Relaxed structures: Ia-3 Y2O3(110) on Fm-3m HfO2(110)

1 cell of Y2O3(110) on 4 of HfO2(110), with [1-11] along [1-1-1]; the film is strained by −4.8% and −4.8% in the plane and +4.7% along its normal. The learned potential PET-MAD placed the film on the substrate, for up to three pairs of terminations. DFT then relaxed up to 6 Å on each side of the interface, with the rest of the substrate held and the rest of the film rigid, and the same atoms of each slab alone.

The strained slab of Ia-3 Y2O3(110) alone (60 O and 40 Y atoms), relaxed in r2SCAN+rVV10:
100
Lattice="7.1247 5.0379 0 -7.1247 5.0379 0 0 0 32" pbc="T T F"
O 3.616 3.699 6.969
O -0.116 9.038 7.04
O 0.143 3.282 7.128
O 3.435 6.652 7.129
Y 1.531 7.624 7.109
Y -1.806 7.494 7.312
Y -1.794 2.581 7.394
O -3.387 5.941 7.524
Y 2.021 2.409 7.559
O 0.053 6.266 7.617
Y 3.72 5.03 8.715
O -1.521 1.195 9.011
O -1.968 3.855 9.078
Y 0.035 4.723 9.142
O 1.89 8.393 9.078
Y -0.022 9.677 9.17
O 2.006 3.834 9.304
O -1.908 8.414 9.307
O 1.474 1.166 9.366
Y -3.758 5.024 9.49
O 0.018 6.215 10.812
Y -1.967 2.387 10.887
O 3.41 5.952 10.888
O -3.406 6.487 11.102
Y 1.796 2.498 11.154
O -0.142 3.502 11.197
Y 1.779 7.503 11.158
Y -1.597 7.597 11.421
O 0.142 9.069 11.37
O -3.575 3.751 11.481
Y 0.189 4.996 12.817
O -5.541 6.147 12.948
O -1.661 1.591 12.966
O 2.087 3.791 12.975
Y -3.559 5.263 13.101
Y 3.564 5.386 13.105
O 5.043 3.79 13.235
O 1.665 6.635 13.241
O -1.58 6.15 13.258
Y 6.939 4.991 13.39
O -3.544 3.77 14.74
Y 1.601 2.549 14.776
O -0.147 4.022 14.826
O 0.146 8.547 15.006
Y -1.781 2.479 15.061
O -3.71 6.485 15.12
Y -1.781 7.514 15.062
O 3.709 5.971 15.296
Y 1.961 7.446 15.347
O -0.022 1.186 15.382
Y -3.377 5.001 16.733
O 1.898 3.36 16.883
O 5.143 3.843 16.866
O -1.48 6.201 16.889
Y -0.001 4.607 17.019
Y -0.004 9.771 17.021
O -1.901 3.362 17.157
O -5.147 3.849 17.175
O 1.476 6.203 17.151
Y 3.375 5 17.307
O 0.017 1.188 18.657
O -3.708 5.97 18.746
Y -1.959 7.44 18.692
O 3.709 6.487 18.919
Y 1.783 2.477 18.978
Y 1.781 7.52 18.979
O -0.149 8.547 19.04
O 0.147 4.022 19.212
Y -1.601 2.553 19.264
O 3.547 3.767 19.298
Y -6.933 5.016 20.655
O -5.033 3.799 20.782
O 1.592 6.134 20.761
O -1.652 6.617 20.78
Y 3.58 5.256 20.942
Y -3.563 5.391 20.924
O -1.576 1.127 21.105
O 1.667 1.625 21.105
O -2.081 3.792 21.075
Y -0.185 4.978 21.195
O 3.589 3.743 22.6
Y 1.634 7.585 22.573
O -0.126 9.05 22.643
O 0.153 3.532 22.88
O 3.419 6.451 22.938
Y -1.773 7.496 22.89
Y -1.791 2.47 22.994
O -3.419 5.903 23.124
O 0.006 6.232 23.171
Y 1.951 2.389 23.304
Y 3.834 4.909 24.506
O -1.457 1.054 24.572
O 1.924 8.372 24.645
Y 0.041 4.766 24.697
O -1.892 3.935 24.819
Y 0.002 9.605 24.779
O -1.819 8.313 24.929
O 1.959 4.029 25.026
Y -3.813 4.865 24.996
O -5.559 6.107 24.99

The interface (44 Hf, 148 O and 40 Y atoms), relaxed in r2SCAN+rVV10:
232
Lattice="7.1247 5.0379 0 -7.1247 5.0379 0 0 0 51.2" pbc="T T F"
O -5.343 3.824 6.763
O -1.781 3.824 6.763
O 1.782 3.824 6.763
O 5.344 3.824 6.763
O -5.343 6.25 6.765
O -1.781 6.25 6.765
O 1.782 6.25 6.765
O 5.344 6.25 6.765
Hf -3.561 5.034 7.02
Hf 0.001 5.034 7.02
Hf 3.563 5.034 7.02
Hf 0.001 10.072 7.02
Hf -1.779 2.517 8.418
Hf 1.783 2.517 8.418
Hf -1.779 7.555 8.418
Hf 1.783 7.555 8.418
O 0.001 1.262 8.59
O -3.56 3.763 8.589
O 0.002 3.763 8.589
O 3.564 3.763 8.589
O -3.561 6.3 8.59
O 0.001 6.3 8.59
O 3.563 6.3 8.59
O 0.002 8.801 8.589
Hf -0.001 0 10.441
O -1.78 1.263 10.37
O 1.782 1.262 10.37
O -5.343 3.783 10.369
O -1.781 3.783 10.369
O 1.782 3.783 10.369
O 5.344 3.783 10.369
Hf -3.563 5.038 10.441
Hf -0.001 5.038 10.441
Hf 3.561 5.038 10.441
O -1.78 6.3 10.37
O 1.782 6.3 10.37
O 0 1.26 12.155
Hf -1.781 2.519 12.155
Hf 1.781 2.519 12.155
O -3.562 3.779 12.155
O 0 3.779 12.155
O 3.562 3.779 12.155
O -3.562 6.297 12.155
O 0 6.297 12.155
O 3.562 6.297 12.155
Hf -1.781 7.557 12.155
Hf 1.781 7.557 12.155
O 0 8.816 12.155
Hf 0 0 13.936
O -1.781 1.259 13.936
O 1.781 1.259 13.936
O -5.344 3.778 13.936
O -1.781 3.779 13.936
O 1.781 3.779 13.936
O 5.344 3.778 13.936
Hf -3.562 5.038 13.936
Hf 0 5.038 13.936
Hf 3.562 5.038 13.936
O -1.781 6.297 13.936
O 1.781 6.297 13.936
O 0 1.26 15.718
Hf -1.781 2.519 15.718
Hf 1.781 2.519 15.718
O -3.562 3.779 15.718
O 0 3.779 15.718
O 3.562 3.779 15.718
O -3.562 6.297 15.718
O 0 6.297 15.718
O 3.562 6.297 15.718
Hf -1.781 7.557 15.718
Hf 1.781 7.557 15.718
O 0 8.816 15.718
Hf 0 0 17.499
O -1.781 1.259 17.499
O 1.781 1.259 17.499
O -5.344 3.778 17.499
O -1.781 3.779 17.499
O 1.781 3.779 17.499
O 5.344 3.778 17.499
Hf -3.562 5.038 17.499
Hf 0 5.038 17.499
Hf 3.562 5.038 17.499
O -1.781 6.297 17.499
O 1.781 6.297 17.499
O 0 1.26 19.28
Hf -1.781 2.519 19.28
Hf 1.781 2.519 19.28
O -3.562 3.779 19.28
O 0 3.779 19.28
O 3.562 3.779 19.28
O -3.562 6.297 19.28
O 0 6.297 19.28
O 3.562 6.297 19.28
Hf -1.781 7.557 19.28
Hf 1.781 7.557 19.28
O 0 8.816 19.28
O -1.781 3.631 21.048
Hf -0.005 5.001 21.017
Hf 3.554 5.015 21.02
O -5.371 6.14 21.027
O 1.767 6.145 21.034
O 1.775 3.622 21.084
Hf -3.544 5.04 21.109
O -1.758 6.16 21.072
O 5.365 6.165 21.136
O -1.805 8.679 21.053
O 1.814 8.685 21.14
Hf 0.001 10.068 21.085
O -3.608 6.495 22.716
O -0.02 3.891 22.837
O 3.528 3.934 22.822
O -0.009 6.429 22.842
O 3.535 6.484 22.814
O 0.082 1.376 22.913
Hf -1.735 2.524 22.905
Hf 1.799 2.508 22.915
Hf -1.844 7.556 22.864
Hf 1.735 7.554 22.864
O -0.116 8.945 22.915
O -3.334 3.977 22.982
Hf -0.031 5.056 24.516
Hf 3.59 5.122 24.471
O -1.826 6.122 24.5
O 1.762 6.141 24.54
O 5.34 6.16 24.515
O 1.818 8.668 24.556
O 5.123 3.659 24.749
Hf -7.063 5.018 24.7
O -5.239 6.071 24.672
O 1.755 3.652 24.8
O -1.561 3.654 24.921
Hf -3.541 4.86 24.865
Y 1.773 7.232 26.444
Y -1.621 7.387 26.406
O -0.073 1.261 26.458
O 3.596 5.761 26.487
O 0.145 8.754 26.473
Y 1.809 2.269 26.581
O -3.738 3.678 26.609
O -0.034 5.797 26.568
Y -1.924 2.365 26.688
O -3.428 6.237 26.658
O 1.82 3.713 28.243
Y -0.182 9.945 28.292
O -1.598 3.925 28.401
O -1.977 8.451 28.351
Y -3.551 4.917 28.515
Y 3.541 5.038 28.584
O -5.464 5.995 28.601
O 1.892 6.618 28.701
Y 0.188 5.058 28.771
O 5.336 6.28 28.814
Y 1.989 2.453 30.195
O -3.738 3.589 30.329
O -3.24 6.265 30.337
O 0.121 9.131 30.37
Y -1.748 2.728 30.461
Y -1.783 7.871 30.505
O 0.22 3.623 30.62
O 3.445 4.097 30.648
O -0.29 6.285 30.599
Y 1.595 7.497 30.767
O -1.745 1.233 32.119
O 1.652 1.486 32.206
Y -3.725 5.05 32.155
Y 0.018 4.978 32.442
O 1.944 6.011 32.386
Y 0.017 10.018 32.441
O -1.911 3.948 32.499
Y 3.76 4.909 32.727
O -1.617 8.473 32.676
O 1.777 8.726 32.762
Y -1.579 2.465 34.113
O -0.183 6.345 34.246
O 0.319 3.665 34.269
O -3.428 5.862 34.263
Y 1.797 2.071 34.398
Y 1.795 7.235 34.4
O -0.103 0.826 34.537
O 3.274 3.667 34.531
O 3.776 6.351 34.555
Y -1.952 7.502 34.687
O 1.816 8.728 36.037
O -1.909 3.434 36.125
Y -0.16 4.903 36.072
O 5.508 3.951 36.299
Y -3.543 4.979 36.358
Y 3.58 4.984 36.358
O 1.65 6.011 36.42
O 1.946 1.486 36.591
Y -6.927 5.055 36.643
O -1.779 6.269 36.678
Y 1.988 7.498 38.03
O 3.382 3.611 38.161
O 0.137 4.093 38.179
O 3.885 6.293 38.188
Y -1.762 2.85 38.318
Y -1.761 7.765 38.314
O -0.283 1.254 38.448
O -3.661 4.099 38.454
O 0.219 8.651 38.471
Y 1.613 2.455 38.603
O -1.751 6.253 39.933
Y 3.398 5.061 40
O 1.659 6.532 40.045
O -5.182 6.004 40.218
O 5.21 3.951 40.315
Y 0.023 4.968 40.263
Y 0.009 10.036 40.268
O -1.612 3.415 40.532
Y -3.357 4.892 40.532
O 1.784 3.677 40.607
Y -1.57 7.532 41.932
O -0.201 1.3 42.112
O 3.705 5.872 42.116
O 0.33 8.708 42.054
Y 1.765 2.194 42.29
O -0.097 5.854 42.344
O -3.357 6.364 42.34
Y 1.823 7.14 42.253
O -3.802 3.697 42.405
Y -1.915 2.498 42.702
O 1.758 3.725 43.826
Y 6.913 4.909 43.866
O -1.93 8.446 43.895
Y -3.525 5.086 44.024
Y 3.614 4.962 44.114
O -1.635 4.107 44.293
Y 0.273 5.087 44.321
O -5.46 5.798 44.286
O 5.322 6.205 44.444
O 1.906 6.512 44.384

The strained slab of Ia-3 Y2O3(110) alone (60 O and 40 Y atoms), relaxed in r2SCAN+rVV10:
100
Lattice="7.1247 5.0379 0 -7.1247 5.0379 0 0 0 32" pbc="T T F"
O -0.166 1.497 6.976
Y -1.514 7.379 7.014
O 0.241 8.609 7.02
O 3.622 5.781 7.072
O -3.431 6.451 7.179
Y 1.8 7.065 7.227
Y 1.756 2.228 7.302
O -3.871 3.554 7.432
O -0.131 5.848 7.356
Y -2.037 2.377 7.504
Y -0.152 9.934 8.7
O 1.798 3.692 8.824
O -1.9 8.411 8.882
Y -3.527 4.98 9.005
O -1.618 3.917 9.067
Y 3.575 4.956 9.115
O -5.476 6.037 9.112
Y 0.169 5.044 9.43
O 5.331 6.247 9.403
O 1.931 6.506 9.36
Y 1.99 2.441 10.805
O -3.752 3.631 10.89
O -3.241 6.296 10.924
O 0.137 9.165 10.895
Y -1.781 2.726 11.061
Y -1.759 7.891 11.079
O 0.211 3.597 11.235
O 3.451 4.082 11.217
O -0.289 6.301 11.215
Y 1.608 7.519 11.346
O -1.743 1.235 12.7
Y -3.722 5.052 12.736
O 1.654 1.487 12.786
Y 0.02 4.98 13.022
O 1.947 6.013 12.966
Y 0.02 10.02 13.021
O -1.909 3.95 13.079
Y 3.762 4.911 13.307
O -1.614 8.474 13.256
O 1.78 8.727 13.342
Y -1.576 2.466 14.693
O 0.322 3.667 14.849
O -3.426 5.863 14.843
O -0.181 6.346 14.826
Y 1.8 2.072 14.979
Y 1.797 7.236 14.98
O -0.1 0.828 15.117
O 3.277 3.669 15.111
O 3.779 6.353 15.135
Y -1.949 7.504 15.267
O 1.818 8.73 16.617
O -1.906 3.436 16.706
Y -0.157 4.905 16.652
O 5.51 3.953 16.879
Y -3.54 4.98 16.938
Y 3.582 4.985 16.939
O 1.652 6.012 17
O 1.948 1.487 17.172
Y -6.924 5.056 17.223
O -1.777 6.27 17.258
Y 1.99 7.5 18.61
O 3.385 3.613 18.741
O 0.14 4.095 18.759
O 3.888 6.295 18.768
Y -1.76 2.852 18.898
Y -1.758 7.766 18.895
O -0.281 1.255 19.028
O -3.658 4.1 19.034
O 0.222 8.653 19.051
Y 1.615 2.457 19.183
O -1.748 6.255 20.513
Y 3.401 5.062 20.58
O 1.662 6.534 20.625
Y 0.025 4.97 20.843
O -5.179 6.006 20.798
Y 0.012 10.038 20.848
O 5.213 3.953 20.895
O -1.609 3.417 21.112
Y -3.354 4.894 21.112
O 1.787 3.678 21.188
Y -1.568 7.533 22.512
O 0.332 8.709 22.634
O -0.199 1.302 22.693
O 3.708 5.873 22.696
Y 1.825 7.142 22.833
Y 1.768 2.196 22.87
O -0.094 5.855 22.924
O -3.355 6.365 22.92
O -3.8 3.698 22.985
Y -1.912 2.5 23.282
O 1.761 3.727 24.407
Y 6.915 4.91 24.446
O -1.928 8.447 24.475
Y -3.522 5.087 24.604
Y 3.617 4.963 24.694
O -1.632 4.109 24.873
Y 0.276 5.089 24.901
O -5.457 5.799 24.866
O 5.325 6.206 25.024
O 1.909 6.514 24.964
